Relaxed structures: Fm-3m Ag(100) on R-3m TlBiTe2(10-14)

10 cells of Ag(100) on 2 of TlBiTe2(10-14), with [021] along [1-210]; the film is strained by +2.9% and −0.7% in the plane and −1.4% along its normal. The learned potential PET-MAD placed the film on the substrate, for up to three pairs of terminations. DFT then relaxed up to 6 Å on each side of the interface, with the rest of the substrate held and the rest of the film rigid, and the same atoms of each slab alone.

The interface (Ag60Bi14Te28Tl14), relaxed in r2SCAN+rVV10:
116
Lattice="9.063 0 0 0 9.3948 0 0 0 46.08" pbc="T T F"
Tl 4.528 5.733 6.908
Tl 9.06 5.733 6.908
Te 2.26 8.278 6.925
Te 6.792 8.278 6.925
Te 2.261 3.242 7.13
Te 6.793 3.242 7.13
Bi 4.526 0.942 7.235
Bi 9.057 0.942 7.235
Te 4.528 1.076 10.185
Te 9.06 1.076 10.185
Bi 2.262 3.339 10.176
Bi 6.793 3.339 10.176
Tl 2.265 7.952 10.214
Tl 6.796 7.952 10.214
Te 4.529 5.478 10.325
Te 9.06 5.478 10.325
Te 2.266 3.151 13.422
Te 6.797 3.151 13.422
Tl 0 0.652 13.523
Tl 4.532 0.652 13.523
Bi 0 5.349 13.523
Bi 4.532 5.349 13.523
Te 2.266 7.547 13.624
Te 6.797 7.547 13.624
Te 0 5.337 16.681
Te 4.532 5.337 16.681
Tl 2.266 2.838 16.782
Tl 6.797 2.838 16.782
Bi 2.266 7.535 16.782
Bi 6.797 7.535 16.782
Te 0 0.338 16.884
Te 4.532 0.338 16.884
Te 2.266 7.523 19.941
Te 6.797 7.523 19.941
Bi 0 0.326 20.042
Bi 4.532 0.326 20.042
Tl 0 5.023 20.042
Tl 4.532 5.023 20.042
Te 2.266 2.524 20.143
Te 6.797 2.524 20.143
Te 0.003 0.323 23.203
Te 4.532 0.325 23.182
Bi 2.259 2.559 23.226
Bi 6.808 2.554 23.223
Te 0.002 4.702 23.297
Te 4.537 4.704 23.286
Tl 2.267 7.194 23.265
Tl 6.801 7.195 23.276
Tl 0.001 0.019 26.414
Te 2.285 2.511 26.494
Te 6.787 2.517 26.497
Tl 4.539 9.39 26.511
Bi 4.528 4.73 26.582
Te 2.277 6.921 26.632
Te 6.8 6.92 26.647
Bi 0.003 4.682 26.738
Ag 2.728 0.916 29.12
Ag 5.461 1.836 29.129
Ag 6.372 8.405 29.138
Ag 8.179 2.771 29.15
Ag 1.836 3.72 29.174
Ag 7.253 5.574 29.195
Ag 0.911 6.531 29.178
Ag 3.633 7.473 29.153
Ag 0.02 9.355 29.295
Ag 4.543 4.642 29.392
Ag 4.548 9.35 31.118
Ag 7.242 0.897 31.195
Ag 0.911 1.839 31.216
Ag 3.63 2.725 31.227
Ag 0.014 4.65 31.172
Ag 5.454 6.574 31.234
Ag 8.187 7.465 31.231
Ag 1.85 8.412 31.21
Ag 6.389 3.694 31.251
Ag 2.705 5.599 31.259
Ag 2.736 0.872 33.258
Ag 5.441 1.815 33.254
Ag 8.176 2.763 33.267
Ag 1.824 3.707 33.258
Ag 4.547 4.646 33.265
Ag 7.264 5.588 33.259
Ag 0.918 6.533 33.273
Ag 3.652 7.487 33.259
Ag 6.359 8.433 33.255
Ag 0.014 9.353 33.264
Ag 7.265 0.892 35.313
Ag 0.921 1.832 35.313
Ag 3.64 2.771 35.313
Ag 6.359 3.711 35.313
Ag 0.015 4.65 35.313
Ag 2.734 5.59 35.313
Ag 5.453 6.529 35.313
Ag 8.172 7.469 35.313
Ag 1.827 8.408 35.313
Ag 4.546 9.348 35.313
Ag 2.729 0.89 37.333
Ag 5.448 1.829 37.333
Ag 8.167 2.769 37.333
Ag 1.823 3.708 37.333
Ag 4.542 4.648 37.333
Ag 7.261 5.587 37.333
Ag 0.917 6.527 37.333
Ag 3.636 7.466 37.333
Ag 6.355 8.406 37.333
Ag 0.011 9.345 37.333
Ag 7.259 0.892 39.307
Ag 0.915 1.831 39.307
Ag 3.634 2.771 39.307
Ag 6.353 3.71 39.307
Ag 0.009 4.65 39.307
Ag 2.728 5.589 39.307
Ag 5.447 6.529 39.307
Ag 8.166 7.468 39.307
Ag 1.822 8.407 39.307
Ag 4.54 9.347 39.307

The strained slab of Fm-3m Ag(100) alone (Ag60), relaxed in r2SCAN+rVV10:
60
Lattice="9.063 0 0 0 9.3948 0 0 0 23.04" pbc="T T F"
Ag 2.734 0.891 6.522
Ag 5.453 1.831 6.522
Ag 8.172 2.77 6.522
Ag 1.827 3.71 6.522
Ag 4.546 4.649 6.522
Ag 7.265 5.589 6.522
Ag 0.921 6.528 6.522
Ag 3.64 7.468 6.522
Ag 6.359 8.407 6.522
Ag 0.015 9.347 6.522
Ag 7.267 0.89 8.496
Ag 0.923 1.829 8.496
Ag 3.642 2.769 8.496
Ag 6.361 3.708 8.496
Ag 0.016 4.648 8.496
Ag 2.735 5.587 8.496
Ag 5.454 6.527 8.496
Ag 8.173 7.466 8.496
Ag 1.829 8.406 8.496
Ag 4.548 9.345 8.496
Ag 2.737 0.889 10.515
Ag 5.456 1.829 10.515
Ag 8.175 2.768 10.515
Ag 1.831 3.708 10.515
Ag 4.55 4.647 10.515
Ag 7.269 5.587 10.515
Ag 0.925 6.526 10.515
Ag 3.643 7.466 10.515
Ag 6.362 8.405 10.515
Ag 0.018 9.345 10.515
Ag 7.271 0.89 12.525
Ag 0.927 1.829 12.525
Ag 3.646 2.769 12.525
Ag 6.365 3.708 12.525
Ag 0.021 4.648 12.525
Ag 2.739 5.587 12.525
Ag 5.458 6.527 12.525
Ag 8.177 7.466 12.525
Ag 1.833 8.405 12.525
Ag 4.552 9.345 12.525
Ag 2.735 0.887 14.544
Ag 5.454 1.827 14.544
Ag 8.173 2.766 14.544
Ag 1.829 3.706 14.544
Ag 4.548 4.645 14.544
Ag 7.266 5.585 14.544
Ag 0.922 6.524 14.544
Ag 3.641 7.464 14.544
Ag 6.36 8.403 14.544
Ag 0.016 9.343 14.544
Ag 7.265 0.889 16.518
Ag 0.921 1.829 16.518
Ag 3.64 2.768 16.518
Ag 6.359 3.708 16.518
Ag 0.015 4.647 16.518
Ag 2.733 5.586 16.518
Ag 5.452 6.526 16.518
Ag 8.171 7.465 16.518
Ag 1.827 8.405 16.518
Ag 4.546 9.344 16.518
